Relaxed structures: amorphous W61N25Mo14

A learned potential made each cell by melting and quenching, and DFT then relaxed it at 0 K.

A cell of the glass, with its volume free (Mo14N24W60), relaxed in r2SCAN:
98
Lattice="11.1581 0 0 0 11.1581 0 0 0 11.1581" pbc="T T T"
Mo 10.942 4.127 0.037
W 6.74 2.534 0.121
W 10.645 6.67 0.064
W 10.421 9.376 0.101
W 10.043 0.853 0.153
W 4.978 7.226 0.242
Mo 2.161 6.024 0.429
N 4.808 3.137 0.534
W 1.809 0.136 0.647
N 5.891 5.495 0.63
Mo 4.536 9.901 0.645
W 7.652 11.009 0.553
N 10.116 2.625 1.051
W 8.502 7.851 1.104
W 4.33 1.181 1.227
N 0.923 9.55 1.217
N 2.389 1.982 1.472
Mo 4.433 4.75 1.866
W 8.44 2.142 2.129
W 0.487 2.215 2.297
N 8.031 4.156 2.336
Mo 6.984 5.896 2.328
W 9.834 5.56 2.352
Mo 0.239 7.962 2.365
Mo 6.425 8.995 2.4
W 3.637 7.485 2.498
N 2.763 5.528 2.686
W 9.139 10.376 2.673
W 6.295 0.453 2.844
W 0.783 10.636 3.042
W 3.631 10.194 3.089
N 4.796 1.977 3.152
W 6.264 3.337 3.311
N 0.357 6.197 3.321
N 5.137 6.319 3.29
N 2.145 8.737 3.324
N 10.558 3.723 3.433
W 2.741 1.646 3.582
W 8.621 7.634 3.745
W 1.256 4.463 3.757
Mo 8.633 4.317 4.37
N 6.906 8.431 4.411
N 2.122 11.146 4.474
W 7.917 1.47 4.741
W 3.973 5.388 4.71
W 10.736 2.154 4.755
W 10.488 9.411 4.838
W 5.343 9.618 4.974
Mo 10.551 6.509 5.071
W 8.048 10.07 5.109
W 4.948 1.337 5.162
W 6.186 6.655 5.167
W 2.411 9.194 5.349
N 2.086 4.91 5.52
N 0.737 7.99 5.563
W 6.184 3.602 5.865
W 2.973 3.113 6.01
N 9.685 4.995 6.124
N 0.992 2.226 6.261
W 2.168 0.432 6.585
W 1.864 6.656 6.576
W 8.94 2.99 6.675
W 0.393 4.217 6.661
W 4.341 7.802 6.685
W 9.817 0.269 6.818
W 7.909 5.601 6.821
W 6.957 1.025 7.197
W 4.516 10.722 7.177
W 4.609 5.105 7.408
N 7.733 7.496 7.413
W 11.025 8.843 7.379
W 6.884 9.326 7.574
Mo 4.33 2.34 8.018
N 10.458 3.113 8.095
Mo 2.269 9.095 8.197
W 1.216 2.164 8.356
Mo 6.831 3.685 8.547
W 6.214 6.784 8.706
W 0.59 6.642 8.841
W 2.163 4.51 8.927
W 9.01 7.578 9.029
Mo 8.727 10.527 9.018
W 9.785 4.774 9.09
W 9.03 2.017 9.161
W 3.394 6.732 9.157
W 4.658 9.05 9.246
N 10.262 9.229 9.245
W 0.437 10.832 9.184
W 3.214 0.204 9.545
W 6.012 0.553 9.716
W 4.889 4.568 10.13
N 1.38 1.322 10.184
N 8.161 3.659 10.167
W 6.944 8.859 10.438
W 3.016 2.697 10.67
Mo 7.657 5.685 10.675
N 1.669 4.128 10.91
W 2.157 8.623 10.931

A cell of the glass, with its volume free (Mo14N26W62), relaxed in r2SCAN:
102
Lattice="11.2737 0 0 0 11.2737 0 0 0 11.2737" pbc="T T T"
N 8.361 4.979 0.248
Mo 0.554 10.251 0.237
W 5.105 7.573 0.364
N 1.567 5.82 0.46
N 2.716 9.907 0.523
N 4.873 4.064 0.623
W 9.81 8.366 0.647
W 2.926 0.715 0.704
W 1.176 3.699 0.884
W 9.829 3.738 0.93
W 7.231 9.514 0.868
W 6.762 3.949 1.229
Mo 5.941 1.18 1.379
Mo 3.457 5.512 1.365
W 9.376 10.93 1.481
W 4.542 9.95 1.777
N 1.983 2.134 1.878
W 8.944 6.232 1.913
W 0.433 6.234 2.038
W 3.852 3.038 2.193
N 5.034 6.605 2.204
W 0.201 1.161 2.389
Mo 8.761 1.909 2.521
Mo 2.122 10.017 2.604
N 7.21 5.366 2.651
N 1.548 7.948 2.851
Mo 11.049 8.952 2.961
W 6.165 8.115 3.097
W 3.513 7.596 3.18
W 10.921 4.049 3.309
W 8.589 8.641 3.26
W 6.881 11.041 3.285
W 4.023 0.76 3.53
N 1.904 0.346 3.747
W 6.129 2.502 3.676
Mo 2.475 4.931 3.731
W 8.272 4.091 3.813
W 5.46 5.275 3.752
N 0.636 5.759 4.114
W 1.738 2.307 4.213
Mo 9.637 10.997 4.186
Mo 9.983 6.454 4.44
W 4.493 9.675 4.714
Mo 1.372 7.516 4.963
W 10.446 2.073 5.063
Mo 0.764 10.735 5.206
N 8.414 5.484 5.291
N 3.383 7.986 5.276
W 3.901 3.091 5.404
N 6.036 8.631 5.395
W 7.963 1.638 5.57
W 7.508 7.292 5.551
W 7.571 10.03 5.653
W 5.533 0.81 5.832
N 5.835 5.97 5.775
W 10.132 8.633 5.838
W 0.98 4.69 5.934
W 3.776 6.078 6.03
W 6.192 3.936 6.137
W 9.655 4.19 6.251
N 0.809 9.039 6.342
N 3.968 10.6 6.53
W 1.125 2.202 6.896
W 9.874 11.05 7.009
W 2.678 8.604 7.162
W 5.518 9.472 7.363
W 3.324 4.028 7.811
W 6.345 6.412 7.83
W 8.461 8.574 7.876
W 1.548 6.31 7.956
W 4.019 0.68 8.053
N 2.118 0.979 8.12
Mo 7.338 0.092 8.231
W 5.881 2.509 8.247
N 9.441 4.116 8.209
W 9.686 1.975 8.343
N 6.704 4.468 8.253
W 9.704 6.237 8.347
W 0.104 8.599 8.425
W 0.221 4.088 8.749
Mo 0.523 0.006 8.77
N 1.923 9.701 8.788
N 7.745 2.059 8.916
W 4.143 7.133 8.886
Mo 6.434 8.681 9.616
W 1.918 2.323 9.686
W 8.111 4.01 9.738
W 3.498 9.511 9.904
W 9.296 10.478 9.876
W 5.504 4.831 9.973
W 2.497 5.028 10.096
W 5.443 0.06 10.167
N 8.426 8.719 10.325
W 0.04 6.515 10.398
W 8.098 6.709 10.392
W 4.377 2.535 10.584
N 0.131 8.456 10.57
N 1.248 0.651 10.712
N 4.088 6.186 10.664
W 7.915 1.403 10.844
W 10.684 1.623 10.878
N 5.339 9.531 11.162

A cell of the glass, with its volume free (Mo14N24W60), relaxed in r2SCAN:
98
Lattice="11.0931 0 0 0 11.0931 0 0 0 11.0931" pbc="T T T"
W 9.832 4.709 0.183
W 2.736 5.071 0.195
N 5.431 3.071 0.942
W 0.69 0.752 0.958
W 0.889 3.489 0.976
W 7.448 3.6 1.145
Mo 4.774 6.528 1.077
N 6.048 8.023 1.147
W 7.978 8.64 1.104
N 8.149 1.717 1.221
W 3.49 2.377 1.354
W 4.817 9.684 1.48
N 6.855 10.407 1.523
W 6.068 1.191 1.625
W 0.549 6.239 1.649
W 2.596 7.745 1.61
W 10.999 9.125 1.818
W 8.893 10.997 1.995
N 9.133 4.309 2.197
W 9.865 2.321 2.343
W 9.11 6.417 2.334
W 5.168 4.477 2.508
W 2.403 10.511 2.553
Mo 2.61 4.904 3.033
N 10.655 7.609 3.045
W 6.685 7.043 3.116
W 1.606 2.226 3.307
N 2.442 8.524 3.394
W 4.376 0.752 3.46
W 10.936 4.411 3.52
W 6.574 9.931 3.654
W 7.792 4.404 3.766
W 11.021 11.01 3.771
W 9.056 8.715 3.936
N 9.32 1.101 3.952
Mo 4.303 7.671 4.007
W 6.419 2.402 4.38
Mo 0.566 6.94 4.649
W 3.905 3.092 4.752
N 1.286 5.111 4.751
Mo 10.663 2.208 5.129
N 9.605 4.235 5.191
W 5.815 5.395 5.18
Mo 2.285 9.151 5.236
N 10.239 9.814 5.248
Mo 2.224 0.74 5.256
W 8.899 6.225 5.365
Mo 8.46 0.033 5.648
N 4.249 1.132 5.622
W 4.551 10.188 5.584
W 3.011 5.279 5.801
W 6.746 8.042 5.779
N 6.625 10.106 5.764
N 7.221 1.769 6.043
W 8 3.66 6.445
Mo 0.173 4.772 6.463
W 9.783 8.428 6.649
W 0.171 10.927 6.663
Mo 4.349 7.541 6.849
N 8.052 7.304 7.123
N 1.416 9.237 7.057
Mo 1.735 2.587 7.19
Mo 1.64 7.186 7.186
Mo 5.322 3.757 7.295
N 2.03 0.602 7.462
W 4.249 1.014 7.797
W 10.003 2.066 7.762
W 6.015 9.988 7.785
N 9.616 4.022 7.895
Mo 7.079 1.478 8.075
W 6.429 5.926 8.052
N 0.957 5.485 8.24
W 9.065 5.864 8.198
W 3 9.832 8.155
W 9.047 10.818 8.379
W 2.974 4.99 8.481
N 4.628 8.695 8.618
N 4.156 3.229 8.826
N 10.112 7.423 8.786
W 0.285 9 8.772
W 8.226 8.444 9.072
N 5.552 0.554 9.292
W 0.806 0.674 9.279
W 7.977 3.641 9.317
W 0.348 3.805 9.28
W 3.306 7.576 9.804
W 2.648 2.539 9.932
W 0.939 6.537 9.918
N 5.638 6.161 9.979
W 5.904 8.274 10.169
W 5.264 4.212 10.299
W 6.912 10.766 10.437
W 9.341 1.758 10.582
W 3.845 0.287 10.727
W 9.937 10.174 10.748
W 7.568 6.094 10.793
W 9.933 7.508 10.915
W 1.875 9.591 10.878

A cell of the glass, with its volume free (Mo14N24W60), relaxed in r2SCAN:
98
Lattice="11.1137 0 0 0 11.1137 0 0 0 11.1137" pbc="T T T"
W 2.37 7.433 0.027
W 5.724 6.565 0.106
Mo 4.334 3.858 0.43
W 4.851 0.432 0.478
W 9.354 9.968 0.812
W 8.614 3.251 1.004
W 10.743 7.556 1.07
W 1.271 5.217 1.345
W 7.953 7.704 1.298
W 4.308 8.789 1.332
N 0.963 2.999 1.378
W 1.967 9.952 1.542
N 2.877 0.717 1.7
W 6.189 2.541 1.721
N 3.07 4.433 2.005
W 3.989 6.182 2.065
W 6.651 5.14 2.177
N 5.557 0.765 2.437
W 9.534 5.468 2.365
W 6.474 10.05 2.365
W 8.708 1.205 2.556
N 10.005 10.78 2.577
W 2.545 2.612 2.721
W 1.768 7.367 2.825
W 10.748 3.173 2.92
N 7.748 8.616 3.098
W 0.153 9.381 3.341
W 3.927 0.191 3.433
Mo 6.023 7.528 3.433
N 5.042 5.509 3.642
W 8.026 3.647 3.894
W 0.078 0.779 3.953
W 9.284 7.649 3.993
N 1.403 3.726 4.136
N 2.137 1.173 4.179
N 0.192 7.466 4.201
W 6.544 1.126 4.279
Mo 5.158 3.506 4.325
W 3.491 8.569 4.289
W 8.493 10.247 4.266
W 2.901 5.084 4.485
W 0.125 5.49 4.483
N 4.598 1.627 4.75
W 9.203 1.78 5.305
N 5.12 7.751 5.286
N 3.936 10.336 5.345
W 5.935 9.706 5.418
Mo 5.9 5.709 5.496
W 8.481 5.772 5.545
W 1.87 10.737 5.522
W 2.436 2.572 5.723
W 1.33 7.979 5.789
Mo 10.249 9.975 6.027
W 7.021 3.187 6.442
Mo 10.134 3.873 6.44
W 7.991 8.389 6.543
Mo 5.028 1.087 6.64
W 7.79 0.182 6.79
N 0.901 3.284 6.754
W 3.826 6.841 6.787
W 1.636 5.317 6.856
W 0.077 1.33 7.166
Mo 4.167 3.882 7.198
N 7.356 6.46 7.226
W 3.624 9.564 7.255
N 6.7 1.67 7.777
W 10.293 7.811 7.813
W 0.935 10.049 7.878
W 2.776 0.979 8.133
W 8.623 4.89 8.208
W 6.129 9.88 8.23
W 5.808 5.644 8.327
W 8.627 2.109 8.519
W 1.864 7.631 8.464
Mo 1.268 3.34 8.78
Mo 9.161 10.16 8.793
N 10.55 4.242 8.923
N 9.428 6.573 9.177
Mo 7.561 7.561 9.204
Mo 5.412 1.919 9.326
N 4.928 3.968 9.256
W 4.607 7.947 9.266
W 3.194 5.286 9.468
Mo 10.964 0.902 9.869
W 0.25 6.055 9.873
W 2.937 9.941 9.929
N 6.155 0.084 9.968
N 3.617 0.848 9.981
W 0.256 9.147 10.278
N 9.422 2.12 10.423
N 2.615 3.522 10.379
W 6.765 4.12 10.404
W 6.66 9.423 10.796
W 7.811 0.907 10.933
W 10.846 3.636 10.964
Mo 8.738 5.758 10.959
N 1.16 10.854 11.015
W 2.114 1.807 11.088

A cell of the glass, with its volume free (Mo14N26W62), relaxed in r2SCAN:
102
Lattice="11.25 0 0 0 11.25 0 0 0 11.25" pbc="T T T"
Mo 2.168 6.921 0.137
W 10.51 8.247 0.137
W 6.306 0.55 0.152
N 10.67 3.731 0.252
N 9.685 6.299 0.497
N 6.785 8.507 0.615
N 10.889 10.276 0.643
W 3.614 0.72 0.715
Mo 1.49 3.934 0.677
N 3.122 8.584 0.803
Mo 8.829 4.292 0.929
W 5.029 9.573 1.005
W 4.246 5.306 1.249
W 5.847 2.796 1.338
W 1.503 9.642 1.503
N 0.617 7.703 1.642
Mo 10.626 2.354 1.741
W 7.613 9.994 1.843
Mo 6.475 7.08 1.864
N 9.417 8.751 2.034
W 8.173 1.516 2.085
W 9.045 6.767 2.28
W 1.461 1.046 2.423
Mo 3.427 3.005 2.437
W 1.498 5.96 2.462
Mo 3.817 7.774 2.534
W 10.133 10.744 2.595
N 8.108 5.035 2.692
N 4.954 6.064 2.945
W 5.542 0.655 2.952
W 3.394 10.54 3.225
Mo 6.884 3.771 3.489
W 11.023 8.304 3.63
W 10.017 4.546 3.653
N 7.322 7.473 3.667
W 6.048 9.202 3.916
N 8.138 2.126 4.022
W 1.287 3.266 4.045
N 9.922 6.589 4.244
Mo 10.175 1.657 4.291
W 3.438 5.4 4.28
W 0.951 10.594 4.483
W 7.717 0.127 4.553
W 2.427 8.203 4.569
W 4.208 2.71 4.844
W 6.103 6.241 4.778
N 5.747 1.246 4.908
N 5.294 4.376 4.932
W 0.667 5.912 4.954
W 8.518 8.289 5.065
N 2.825 10.168 5.207
W 4.753 10.758 5.55
N 2.47 2.171 5.58
W 8.295 3.441 5.624
W 9.942 10.473 5.745
N 7.444 5.293 6.137
W 0.873 1.249 6.327
W 10.823 3.578 6.336
W 9.468 6.077 6.255
W 5.117 8.156 6.359
W 0.133 8.329 6.412
W 2.285 4.001 6.585
W 2.602 6.82 6.826
Mo 6.195 1.408 6.862
W 4.698 5.335 6.946
W 7.208 9.856 6.878
W 2.71 9.588 7.208
W 9.066 1.562 7.271
N 10.613 0.244 7.459
W 7.2 6.886 7.496
N 4.429 1.057 7.84
Mo 6.808 3.856 7.827
Mo 0.414 5.726 7.78
W 4.274 3.004 8.149
N 10.401 2.78 8.285
N 8.085 8.686 8.298
W 9.415 10.222 8.544
W 5.034 10.482 8.461
W 9.245 4.567 8.57
W 0.789 10.619 8.621
Mo 9.731 7.474 8.731
W 1.177 2.961 8.851
W 4.357 7.652 8.882
W 2.794 0.891 9.047
W 1.257 7.903 9.068
W 7.509 0.826 9.16
W 2.582 5.272 9.277
N 6.484 7.114 9.477
N 10.88 9.025 9.546
W 5.51 5.33 9.67
W 7.135 9.228 10.043
N 4.956 9.23 10.074
W 9.909 2.326 10.208
Mo 2.949 9.721 10.329
W 7.289 3.234 10.375
W 8.103 6.191 10.354
W 11.05 5.489 10.455
N 3.921 6.332 10.557
W 3.592 3.017 10.704
W 0.816 0.548 11.145
N 5.326 4.029 11.141
W 9.171 0.023 11.157
